Relaxed structures: I41/amd YSi2(101) on I4/mmm Pa(101)

1 cell of YSi2(101) on 3 of Pa(101), with [010] along [010]; the film is strained by +0.0% and −1.1% in the plane and +0.8% along its normal. The learned potential PET-MAD placed the film on the substrate, for up to three pairs of terminations. DFT then relaxed up to 6 Å on each side of the interface, with the rest of the substrate held and the rest of the film rigid, and the same atoms of each slab alone.

The interface (15 Pa, 16 Si and 8 Y atoms), relaxed in r2SCAN+rVV10:
39
Lattice="-2.3975 3.0901 0 -4.7754 -6.1801 0 0 0 40.32" pbc="T T F"
Pa -5.236 -4.026 6.964
Pa -4.443 -0.936 6.964
Pa -1.253 -0.936 6.964
Pa -6.336 -2.427 9.38
Pa -3.146 -2.427 9.38
Pa -2.353 0.663 9.38
Pa -4.795 -3.72 11.881
Pa -4.002 -0.63 11.881
Pa -0.812 -0.63 11.881
Pa -2.384 -1.839 14.24
Pa -5.611 -1.9 14.297
Pa -1.569 1.26 14.365
Pa -3.439 -0.192 16.456
Pa -4.058 -3.154 16.762
Pa -0.09 -0.072 17.121
Si -2.256 -1.754 18.593
Si -2.379 0.628 18.994
Si -5.289 -4.103 19.179
Y -4.802 -1.244 20.049
Y -0.775 -0.597 21.114
Si -4.953 -3.852 21.599
Si -3.146 -2.443 22.245
Si -3.356 -0.122 22.652
Si -1.531 1.328 23.274
Y -5.647 -1.885 23.91
Y -1.665 -1.272 24.87
Si -5.785 -4.454 25.511
Si -3.953 -3.049 26.144
Si -4.176 -0.744 26.479
Si -2.345 0.665 27.112
Y -6.464 -2.519 27.755
Y -2.514 -1.93 28.672
Si -1.816 1.085 29.322
Si -4.806 -3.709 30.042
Si -5.02 -1.4 30.318
Si -3.187 0.027 30.876
Y -0.235 -0.162 31.542
Y -3.179 -2.443 32.403
Si -2.723 0.383 33.115

The slab of I4/mmm Pa(101) alone (15 Pa atoms), relaxed in r2SCAN+rVV10:
15
Lattice="-2.3975 3.0901 0 -4.7754 -6.1801 0 0 0 23.04" pbc="T T F"
Pa -5.236 -4.026 6.525
Pa -4.443 -0.936 6.525
Pa -1.253 -0.936 6.525
Pa -6.336 -2.427 8.941
Pa -3.146 -2.427 8.941
Pa -2.353 0.663 8.941
Pa -4.795 -3.72 11.442
Pa -4.002 -0.63 11.442
Pa -0.812 -0.63 11.442
Pa -2.373 -1.851 13.855
Pa -5.56 -1.846 13.859
Pa -1.587 1.237 13.867
Pa -4.09 -3.127 16.206
Pa -3.317 -0.07 16.204
Pa -0.105 -0.04 16.213

The strained slab of I41/amd YSi2(101) alone (16 Si and 8 Y atoms), relaxed in r2SCAN+rVV10:
24
Lattice="-2.3975 3.0901 0 -4.7754 -6.1801 0 0 0 28" pbc="T T F"
Si -2.291 -2.001 6.747
Si -2.505 0.307 6.974
Si -5.497 -4.463 7.57
Y -4.975 -1.576 8.216
Y -0.872 -0.889 9.32
Si -5.108 -4.161 9.87
Si -3.277 -2.759 10.408
Si -3.516 -0.444 10.809
Si -1.683 0.963 11.478
Y -5.795 -2.218 12.104
Y -1.813 -1.605 13.064
Si -1.158 1.393 13.705
Si -4.101 -3.382 14.338
Si -4.324 -1.077 14.673
Si -2.493 0.332 15.306
Y -6.612 -2.851 15.949
Y -2.662 -2.263 16.866
Si -1.964 0.752 17.515
Si -4.954 -4.042 18.236
Si -5.168 -1.733 18.512
Si -3.335 -0.306 19.07
Y -0.383 -0.495 19.736
Y -3.327 -2.776 20.597
Si -2.871 0.05 21.309

The interface (15 Pa, 16 Si and 8 Y atoms), relaxed in r2SCAN+rVV10:
39
Lattice="-2.3975 3.0901 0 -4.7754 -6.1801 0 0 0 40.32" pbc="T T F"
Pa -5.236 -4.026 6.87
Pa -4.443 -0.936 6.87
Pa -1.253 -0.936 6.87
Pa -6.336 -2.427 9.286
Pa -3.146 -2.427 9.286
Pa -2.353 0.663 9.286
Pa -4.795 -3.72 11.787
Pa -4.002 -0.63 11.787
Pa -0.812 -0.63 11.787
Pa -5.554 -1.837 14.173
Pa -1.598 1.239 14.173
Pa -2.393 -1.829 14.263
Pa -4.197 -3.227 16.521
Pa -0.059 -0.067 16.487
Pa -3.19 0.025 16.811
Si -5.958 -4.636 18.594
Y -5.386 -1.695 19.384
Y -1.308 -1.013 20.215
Si -5.505 -4.262 20.874
Si -3.684 -2.861 21.478
Si -3.886 -0.532 21.775
Si -2.098 0.858 22.45
Y -6.209 -2.319 23.116
Y -2.242 -1.738 24.037
Si -1.568 1.295 24.68
Si -4.511 -3.48 25.314
Si -4.734 -1.175 25.649
Si -2.903 0.234 26.282
Y -7.022 -2.95 26.925
Y -3.04 -2.337 27.886
Si -2.389 0.643 28.515
Si -5.349 -4.129 29.169
Si -5.557 -1.817 29.492
Si -3.746 -0.407 30.139
Y -0.773 -0.579 30.705
Y -3.934 -3.028 31.765
Si -3.366 -0.113 32.425
Si -1.531 1.31 32.948
Si -6.547 -2.581 33.299

The strained slab of I41/amd YSi2(101) alone (16 Si and 8 Y atoms), relaxed in r2SCAN+rVV10:
24
Lattice="-2.3975 3.0901 0 -4.7754 -6.1801 0 0 0 28" pbc="T T F"
Si -1.561 1.475 6.723
Y -5.923 -1.902 7.349
Y -1.552 -0.989 8.357
Si -5.833 -4.297 8.954
Si -3.962 -2.871 9.306
Si -4.207 -0.59 9.772
Si -2.41 0.817 10.51
Y -6.458 -2.297 11.117
Y -2.55 -1.775 12.015
Si -1.815 1.303 12.691
Si -4.758 -3.472 13.325
Si -4.981 -1.167 13.66
Si -3.15 0.242 14.292
Y -4.872 -6.031 14.936
Y -3.287 -2.328 15.896
Si -2.636 0.651 16.526
Si -5.596 -4.121 17.18
Si -5.804 -1.808 17.502
Si -3.993 -0.399 18.149
Y -1.019 -0.57 18.716
Y -4.181 -3.019 19.776
Si -3.613 -0.104 20.436
Si -1.778 1.319 20.959
Si -4.396 -5.663 21.31

The interface (15 Pa, 16 Si and 8 Y atoms), relaxed in r2SCAN+rVV10:
39
Lattice="-2.3975 3.0901 0 -4.7754 -6.1801 0 0 0 40.32" pbc="T T F"
Pa -5.236 -4.026 7.109
Pa -4.443 -0.936 7.109
Pa -1.253 -0.936 7.109
Pa -6.336 -2.427 9.525
Pa -3.146 -2.427 9.525
Pa -2.353 0.663 9.525
Pa -4.795 -3.72 12.026
Pa -4.002 -0.63 12.026
Pa -0.812 -0.63 12.026
Pa -2.384 -1.837 14.425
Pa -5.595 -1.869 14.458
Pa -1.609 1.197 14.471
Pa -4.226 -3.283 16.607
Pa -3.305 -0.067 16.774
Pa -0.25 -0.218 17.243
Si -5.298 -4.143 19.203
Y -4.856 -1.318 19.258
Si -2.4 0.596 19.499
Si -2.171 -1.709 20.347
Si -4.143 -3.246 21.195
Y -2.433 3.026 21.627
Y -4.099 -0.734 22.777
Si -4.754 -3.707 23.368
Si -1.784 1.056 23.866
Si -1.548 -1.246 24.314
Si -3.368 -2.67 24.946
Y -6.434 -2.561 25.589
Y -3.242 -0.086 26.55
Si -3.911 -3.066 27.19
Si -5.727 -4.492 27.824
Si -0.731 -0.613 28.159
Si -2.537 -2.011 28.745
Y -5.637 -1.941 29.405
Y -2.398 0.575 30.412
Si -3.066 -2.42 30.948
Si -4.932 -3.869 31.714
Si -7.106 -3.079 32.226
Si -1.802 -1.437 32.694
Y -4.678 -1.194 32.954

The strained slab of I41/amd YSi2(101) alone (16 Si and 8 Y atoms), relaxed in r2SCAN+rVV10:
24
Lattice="-2.3975 3.0901 0 -4.7754 -6.1801 0 0 0 26.88" pbc="T T F"
Y -5.028 -1.445 6.532
Si -5.502 -4.28 6.776
Si -2.581 0.452 7.265
Si -2.366 -1.859 7.724
Si -4.203 -3.305 8.54
Y -0.132 -0.131 9.114
Y -4.081 -0.727 10.07
Si -4.784 -3.725 10.738
Si -1.805 1.028 11.319
Si -1.582 -1.277 11.68
Si -3.402 -2.701 12.312
Y -6.467 -2.592 12.956
Y -3.275 -0.117 13.916
Si -3.944 -3.097 14.557
Si -5.761 -4.523 15.19
Si -0.765 -0.644 15.525
Si -2.571 -2.042 16.112
Y -5.671 -1.973 16.771
Y -2.432 0.544 17.779
Si -3.1 -2.451 18.314
Si -4.966 -3.9 19.08
Si -7.139 -3.11 19.593
Si -1.836 -1.468 20.06
Y -4.712 -1.225 20.32
